Relaxed point defects in W4Ti3C7 (R3)

Each is one defect in a periodic cell, named by the atoms that it adds and removes. Nearby atoms may have rearranged, and its site needn't be the most stable one. Unless it was free, the lattice is the bulk crystal's, which may come from another functional.

Cu in place of one Ti atom (C42CuTi17W24), relaxed in r2SCAN:
84
Lattice="0 9.3701 2.5062 -8.1147 4.685 -2.5062 -8.1147 0 7.5186" pbc="T T T"
W -8.076 4.715 -2.401
C -7.535 6.366 -1.236
C -8.09 9.419 -1.203
W -3.415 4.035 -0.062
Ti -6.362 4.987 0.031
Ti -9.285 6.031 -0.03
W -6.964 7.974 -0.043
W -7.491 11.124 -0.007
W -4.05 7.023 0.108
C -8.118 4.686 1.239
C -8.7 7.724 1.25
C -6.386 9.683 1.248
C -9.233 10.717 1.249
C -2.348 2.646 1.25
C -5.177 3.676 1.265
C -11.002 5.7 1.256
C -2.878 5.7 1.262
C -5.8 6.672 1.265
C -3.486 8.714 1.264
C -6.928 12.752 1.287
W -1.782 4.34 2.44
W -10.996 10.321 2.435
W -2.819 10.373 2.437
W -6.933 3.301 2.477
W -9.882 4.39 2.453
Ti -12.751 5.374 2.497
Ti -4.622 5.37 2.497
W -7.505 6.336 2.485
Ti -10.431 7.361 2.498
Ti -2.314 7.375 2.504
Ti -5.211 8.369 2.502
W -5.842 11.381 2.485
Ti -8.679 12.4 2.511
W -4.053 2.361 2.62
W -8.098 9.377 2.618
C -12.188 7.044 3.72
C -4.05 7.029 3.738
C -5.826 1.988 3.784
C -8.708 3.035 3.758
C -11.601 4.032 3.771
C -3.492 4.021 3.764
C -14.493 4.986 3.761
C -6.381 4.989 3.76
C -9.247 6.021 3.761
C -6.937 8.038 3.766
C -9.85 9.017 3.766
C -1.746 9.019 3.773
C -12.761 10.076 3.754
C -4.645 10.064 3.764
C -7.554 11.054 3.781
C -10.445 12.018 3.758
W -11.041 5.696 4.945
Ti -10.428 2.686 5.025
Ti -13.327 3.673 5.011
Ti -5.206 3.684 4.985
W -13.929 6.717 4.98
W -5.81 6.713 4.963
Ti -8.683 7.7 5.014
W -11.572 8.72 4.952
W -3.492 8.687 5.013
Ti -14.509 9.695 5.015
Ti -6.389 9.721 5.018
Ti -9.273 10.716 5.006
W -7.584 1.63 5.05
W -8.169 4.667 5.129
W -12.172 11.722 5.136
C -9.256 1.326 6.263
C -6.928 3.342 6.253
C -9.859 4.332 6.276
C -12.76 5.376 6.267
C -7.55 6.353 6.27
C -10.452 7.322 6.25
C -13.3 8.365 6.258
C -5.195 8.372 6.267
C -8.126 9.36 6.251
C -11 10.381 6.274
C -13.909 11.358 6.283
W -9.904 9.007 7.444
Ti -9.266 5.988 7.531
W -6.934 7.989 7.462
Ti -12.745 10.038 7.522
Cu -8.574 3.166 7.576
C -8.705 7.722 8.759
C -12.174 11.712 8.768

Cu in place of one W atom (C42CuTi18W23), relaxed in r2SCAN:
84
Lattice="0 9.3701 2.5062 -8.1147 4.685 -2.5062 -8.1147 0 7.5186" pbc="T T T"
W -8.084 4.683 -2.401
C -7.549 6.37 -1.227
W -3.405 4.06 -0.033
Ti -6.377 5.025 0.009
Ti -9.276 6.008 0.008
W -4.037 7.041 0.042
W -7.006 7.987 0.002
W -7.509 11.029 -0.008
C -8.112 4.691 1.242
C -6.345 9.674 1.23
C -2.328 2.652 1.258
C -5.18 3.675 1.255
C -11 5.698 1.277
C -2.872 5.707 1.27
C -5.789 6.678 1.258
C -8.736 7.719 1.273
C -3.473 8.716 1.265
C -9.244 10.709 1.251
C -6.937 12.723 1.268
W -6.976 3.317 2.484
W -1.765 4.332 2.467
W -9.883 4.366 2.463
Ti -12.758 5.313 2.497
Ti -4.626 5.363 2.495
W -7.512 6.38 2.461
Ti -10.453 7.393 2.538
Ti -2.322 7.35 2.522
Ti -5.216 8.358 2.493
W -11.042 10.371 2.521
W -2.888 10.381 2.494
W -5.829 11.396 2.462
Ti -8.686 12.399 2.5
W -4.06 2.322 2.627
W -8.027 9.406 2.556
C -4.068 7.036 3.729
C -9.831 9.048 3.72
C -12.768 10.107 3.726
C -5.796 1.992 3.776
C -8.71 3.045 3.766
C -11.603 4.026 3.779
C -3.494 4.035 3.782
C -14.499 4.991 3.753
C -6.39 5.001 3.759
C -9.251 6.021 3.768
C -12.181 6.989 3.758
C -6.964 8.064 3.751
C -1.743 9.019 3.768
C -4.657 10.068 3.755
C -7.554 11.063 3.773
C -10.437 12.029 3.757
W -5.841 6.749 4.916
Cu -11.575 8.695 4.864
W -7.511 1.689 4.967
Ti -10.422 2.723 5.031
Ti -13.327 3.653 5.021
Ti -5.189 3.679 5.047
W -11.03 5.679 4.999
W -13.912 6.714 4.985
Ti -8.747 7.723 5.009
W -3.489 8.711 4.982
Ti -14.425 9.698 5.011
Ti -6.39 9.71 5.002
Ti -9.287 10.676 5.007
W -8.11 4.686 5.145
W -12.116 11.69 5.141
C -5.199 8.358 6.249
C -8.12 9.374 6.245
C -9.242 1.335 6.264
C -12.161 2.353 6.262
C -6.927 3.35 6.287
C -9.829 4.347 6.297
C -12.768 5.364 6.272
C -7.537 6.372 6.275
C -10.431 7.332 6.298
C -13.323 8.338 6.282
C -16.212 9.366 6.264
C -11.003 10.373 6.279
C -13.907 11.366 6.269
W -9.911 9.084 7.45
Ti -8.672 3.019 7.523
W -6.955 8.011 7.461
Ti -12.751 10.008 7.489
Ti -9.243 6.003 7.552
C -8.69 7.718 8.776

Cu in place of one C atom (C41CuTi18W24), relaxed in r2SCAN:
84
Lattice="0 9.3701 2.5062 -8.1147 4.685 -2.5062 -8.1147 0 7.5186" pbc="T T T"
W -8.09 4.656 -2.403
C -7.551 6.371 -1.237
W -3.458 4.019 -0.051
Ti -9.329 5.894 -0.106
W -6.774 8.036 -0.142
Ti -6.39 5.055 0
W -7.499 11.051 -0.035
W -4.007 7.071 0.105
C -5.184 3.676 1.247
C -8.115 4.674 1.238
C -2.914 5.742 1.229
C -6.387 9.67 1.242
C -9.243 10.714 1.243
C -2.333 2.659 1.256
C -0.009 4.688 1.252
C -10.992 5.707 1.273
C -5.823 6.676 1.27
Cu -8.7 7.679 1.251
C -3.496 8.717 1.274
C -6.931 12.735 1.27
W -9.893 4.377 2.433
W -1.852 4.473 2.38
W -2.911 10.335 2.442
W -5.822 11.413 2.445
W -6.952 3.285 2.469
Ti -12.741 5.34 2.486
Ti -4.632 5.367 2.495
Ti -2.324 7.382 2.516
Ti -5.256 8.346 2.503
W -10.986 10.335 2.454
Ti -8.679 12.391 2.502
W -4.033 2.342 2.644
Ti -10.577 7.347 2.611
W -7.465 6.191 2.65
W -8.063 9.507 2.663
C -4.062 7.035 3.749
C -1.746 8.991 3.744
C -5.788 1.981 3.772
C -8.701 3.048 3.76
C -11.603 4.023 3.768
C -3.483 4.032 3.771
C -14.501 4.991 3.761
C -6.328 4.952 3.799
C -9.255 6.023 3.767
C -12.201 7.019 3.766
C -6.955 8.038 3.756
C -9.859 9.024 3.766
C -12.747 10.078 3.762
C -4.645 10.075 3.758
C -7.54 11.081 3.8
C -10.449 12.02 3.76
W -13.94 6.677 4.941
W -7.505 1.689 4.973
Ti -10.417 2.694 5.009
Ti -13.333 3.669 5.012
Ti -5.225 3.686 5.004
W -10.99 5.635 4.959
W -5.805 6.726 4.999
Ti -8.679 7.73 4.992
W -11.6 8.7 5.041
W -3.453 8.717 4.977
Ti -14.5 9.728 5.005
Ti -6.36 9.697 5.023
Ti -9.293 10.703 5.031
W -8.096 4.693 5.143
W -12.166 11.713 5.141
C -12.167 2.352 6.249
C -13.27 8.393 6.232
C -8.116 9.378 6.246
C -9.234 1.339 6.265
C -6.943 3.355 6.284
C -9.843 4.33 6.281
C -12.755 5.385 6.262
C -7.545 6.379 6.28
C -10.433 7.33 6.26
C -5.185 8.366 6.265
C -10.995 10.396 6.285
C -13.918 11.367 6.274
Ti -8.683 3.006 7.548
Ti -9.267 6.031 7.493
W -6.97 8.014 7.476
W -9.877 9.065 7.475
Ti -12.729 10.077 7.531
C -8.704 7.728 8.763
